Relaxed surfaces of TaCoIr2 (P4/mmm)

Miller indices refer to the conventional cell with roughly a = 3.8 Å, c = 3.8 Å. A slab's termination, or an adsorbate's site, needn't be the most stable one. Unless it was free, the lattice is the bulk crystal's, which may come from another functional.

A (112) slab (6 Co, 12 Ir and 6 Ta atoms), relaxed in RPBE with the first 14 atoms held:
24
Lattice="5.4956 0 0 0 6.6893 0 0 0 23.5166" pbc="T T F"
Ir 1.363 2.319 6.324
Ir 4.132 2.319 6.324
Co 0 4.403 7.117
Ta 2.748 4.378 7.066
Ir 1.386 6.639 7.782
Ir 4.11 6.639 7.782
Ta 0 2.175 8.55
Co 2.748 2.175 8.55
Ir 1.374 4.39 9.333
Ir 4.122 4.39 9.333
Co 0 6.606 10.117
Ta 2.748 6.606 10.117
Ir 1.374 2.133 10.9
Ir 4.122 2.133 10.9
Co 2.748 4.331 11.665
Ta 0 4.35 11.718
Ir 1.356 6.608 12.491
Ir 4.14 6.608 12.491
Co 0 2.11 13.25
Ta 2.748 2.1 13.313
Ir 1.342 4.306 13.981
Ir 4.153 4.306 13.981
Co 2.748 6.395 14.619
Ta 0 6.583 14.655

A (112) slab (6 Co, 12 Ir and 6 Ta atoms), relaxed in RPBE with the first 14 atoms held:
24
Lattice="5.4956 0 0 0 6.6893 0 0 0 23.5166" pbc="T T F"
Co 2.748 6.367 6.405
Ta 0 6.569 6.387
Ir 1.337 4.274 7.049
Ir 4.159 4.274 7.049
Ta 2.748 2.07 7.698
Co 0 2.08 7.778
Ir 1.374 6.565 8.55
Ir 4.122 6.565 8.55
Ta 0 4.349 9.333
Co 2.748 4.349 9.333
Ir 1.374 2.133 10.117
Ir 4.122 2.133 10.117
Co 0 6.606 10.9
Ta 2.748 6.606 10.9
Ir 1.39 4.4 11.655
Ir 4.106 4.4 11.655
Ta 0 2.16 12.496
Co 2.748 2.169 12.457
Ir 1.387 6.633 13.232
Ir 4.109 6.633 13.232
Co 0 4.401 13.883
Ta 2.748 4.37 13.939
Ir 1.367 2.321 14.697
Ir 4.129 2.321 14.697

A (112) slab with H added as an adsorbate (6 Co, 1 H, 12 Ir and 6 Ta atoms), relaxed in RPBE with the first 14 atoms held:
25
Lattice="5.4956 0 0 0 6.6893 0 0 0 23.5166" pbc="T T F"
Ir 1.363 2.319 6.324
Ir 4.132 2.319 6.324
Co 0 4.403 7.117
Ta 2.748 4.378 7.066
Ir 1.386 6.639 7.782
Ir 4.11 6.639 7.782
Ta 0 2.175 8.55
Co 2.748 2.175 8.55
Ir 1.374 4.39 9.333
Ir 4.122 4.39 9.333
Co 0 6.606 10.117
Ta 2.748 6.606 10.117
Ir 1.374 2.133 10.9
Ir 4.122 2.133 10.9
Ta 0.012 4.349 11.721
Co 2.751 4.332 11.659
Ir 1.38 6.603 12.49
Ir 4.145 6.605 12.483
Co 0.015 2.106 13.24
Ta 2.741 2.087 13.304
Ir 1.363 4.326 13.976
Ir 4.163 4.284 13.958
Co 2.771 6.419 14.658
Ta 5.434 6.569 14.688
H 3.802 0.254 15.799

A (112) slab with H added as an adsorbate (6 Co, 1 H, 12 Ir and 6 Ta atoms), relaxed in RPBE with the first 14 atoms held:
25
Lattice="5.4956 0 0 0 6.6893 0 0 0 23.5166" pbc="T T F"
Co 2.748 6.367 6.405
Ta 0 6.569 6.387
Ir 1.337 4.274 7.049
Ir 4.159 4.274 7.049
Ta 2.748 2.07 7.698
Co 0 2.08 7.778
Ir 1.374 6.565 8.55
Ir 4.122 6.565 8.55
Ta 0 4.349 9.333
Co 2.748 4.349 9.333
Ir 1.374 2.133 10.117
Ir 4.122 2.133 10.117
Co 0 6.606 10.9
Ta 2.748 6.606 10.9
Ir 1.388 4.395 11.663
Ir 4.108 4.395 11.663
Co 2.748 2.173 12.437
Ta 0 2.163 12.515
Ir 1.388 6.632 13.22
Ir 4.108 6.632 13.22
Co 0 4.394 13.886
Ta 2.748 4.364 13.941
Ir 1.372 2.309 14.724
Ir 4.124 2.309 14.724
H 0 2.367 15.9
